Relaxed surfaces of AuPS (Pnma)

Miller indices refer to the conventional cell with roughly a = 12.6 Å, b = 3.4 Å, c = 5.7 Å. A slab's termination, or an adsorbate's site, needn't be the most stable one. Unless it was free, the lattice is the bulk crystal's, which may come from another functional.

A (100) slab (4 Au, 4 P and 4 S atoms), relaxed in r2SCAN:
12
Lattice="3.5194 0 0 0 5.627 0 0 0 25.2522" pbc="T T F"
S 2.64 1.776 7.108
Au 2.64 5.281 8.118
P 2.64 3.07 8.662
P 0.88 2.553 10.03
Au 0.88 0.357 10.615
S 0.88 3.844 11.594
S 2.64 1.031 13.659
Au 2.64 3.17 14.637
P 2.64 5.366 15.222
P 0.88 0.257 16.59
Au 0.88 2.467 17.134
S 0.88 4.59 18.144

A (311) slab (20 Au, 20 P and 20 S atoms), relaxed in r2SCAN:
60
Lattice="6.637 0 0 -1.0383 15.8666 0 0 0 26.3057" pbc="T T F"
S 4.181 5.538 6.91
P 3.103 3.773 7.135
S 3.369 14.531 7.381
P 2.926 12.583 7.866
Au 6.216 5.032 7.957
S 0.19 1.33 8.15
Au 4.718 2.421 8.061
Au 5.411 14.607 8.521
P 1.622 4.391 8.76
Au 4.91 11.85 8.856
S 1.441 9.563 9.146
P 1.181 2.361 9.677
P 0.283 11.105 9.814
P 1.709 12.812 9.809
S 0.687 14.558 9.895
S 2.626 5.455 10.187
Au 3.079 1.325 10.377
Au 4.505 4.065 10.664
Au 3.179 9.573 10.73
S 3.877 15.799 10.915
Au 3.41 12.601 11.331
P 6.38 2.964 11.382
S 6.089 7.575 11.47
P 5.009 9.195 12.033
P -0.19 10.945 12.039
P 5.998 0.933 12.308
S 5.443 12.632 12.556
S 0.907 3.962 12.716
Au 1.239 7.613 12.992
Au 0.194 15.741 13.057
Au 2.711 2.525 13.248
Au 1.666 10.653 13.314
S 1.998 14.304 13.59
S 4.099 5.633 13.75
P 4.582 1.466 13.998
P 3.095 7.321 14.267
P 4.532 9.071 14.272
S 3.452 10.691 14.836
P 3.162 15.301 14.924
Au 6.132 5.665 14.974
S 5.664 2.466 15.39
Au -0.275 8.693 15.576
Au 5.037 14.201 15.642
Au 0.864 1.074 15.929
S 0.279 12.81 16.119
S 2.217 3.708 16.411
P 1.196 5.453 16.497
P 2.621 7.16 16.491
P 2.762 0.039 16.629
S 1.463 8.703 17.16
Au 4.631 6.416 17.449
P 1.282 13.875 17.546
Au 4.13 3.659 17.785
S 3.752 1.069 18.156
Au 4.823 15.845 18.244
Au 3.325 13.233 18.349
P -0.022 5.683 18.439
S 6.173 3.735 18.925
P -0.199 14.493 19.17
S 5.361 12.727 19.396

A (013) slab (28 Au, 28 P and 28 S atoms), relaxed in r2SCAN with the first 36 atoms held:
84
Lattice="11.9641 0 0 0 13.1003 0 0 0 25.6027" pbc="T T F"
Au 6.133 1.251 10.421
Au 0.151 5.299 10.421
P 6.176 7.233 10.501
P 0.194 12.418 10.501
S 10.243 2.241 10.65
S 4.261 4.309 10.65
S 6.784 8.791 11.642
S 0.802 10.859 11.642
P 10.851 0.682 11.791
P 4.869 5.868 11.791
Au 10.894 7.802 11.872
Au 4.912 11.849 11.872
Au 3.027 1.251 12.076
Au 9.009 5.299 12.076
P 3.07 7.233 12.156
P 9.052 12.418 12.156
S 7.137 2.241 12.305
S 1.155 4.309 12.305
S 3.678 8.791 13.298
S 9.66 10.859 13.298
P 7.746 0.682 13.446
P 1.764 5.868 13.446
Au 7.789 7.802 13.527
Au 1.807 11.849 13.527
Au 11.885 1.251 13.731
Au 5.903 5.299 13.731
P 11.928 7.233 13.812
P 5.946 12.418 13.812
S 4.032 2.241 13.96
S 10.014 4.309 13.96
S 0.572 8.791 14.953
S 6.555 10.859 14.953
P 4.64 0.682 15.101
P 10.622 5.868 15.101
Au 4.683 7.802 15.182
Au 10.665 11.849 15.182
S 4.807 1.966 7.158
S 10.789 4.584 7.158
P 7.417 0.022 7.493
P 1.435 6.529 7.493
S 2.321 8.433 7.945
S 8.303 11.217 7.945
Au 0.444 3.244 8.079
Au 6.426 3.306 8.079
S 1.852 1.511 8.31
S 7.834 5.039 8.31
P 5.263 0.463 8.465
P 11.245 6.087 8.465
P 9.417 7.502 8.703
P 3.434 12.148 8.703
Au 4.558 7.787 8.939
Au 10.54 11.864 8.939
Au 8.675 1.254 9.055
Au 2.693 5.296 9.055
S 10.304 8.904 9.918
S 4.322 10.746 9.918
P 2.15 0.491 10.042
P 8.132 6.059 10.042
Au 2.06 7.968 10.286
Au 8.042 11.683 10.286
Au 8.756 1.417 15.317
Au 2.774 5.133 15.317
P 8.666 7.041 15.56
P 2.684 12.609 15.56
S 0.512 2.354 15.684
S 6.494 4.196 15.684
Au 2.141 7.804 16.548
Au 8.123 11.846 16.548
Au 6.258 1.237 16.664
Au 0.276 5.313 16.664
P 1.399 0.952 16.9
P 7.381 5.598 16.9
P 5.553 7.013 17.137
P 11.535 12.637 17.137
S 8.963 8.061 17.293
S 2.981 11.589 17.293
Au 10.371 9.794 17.524
Au 4.389 9.856 17.524
S 8.495 1.883 17.657
S 2.513 4.667 17.657
P 3.399 6.572 18.11
P 9.381 13.079 18.11
S 6.009 8.516 18.444
S 0.027 11.134 18.444
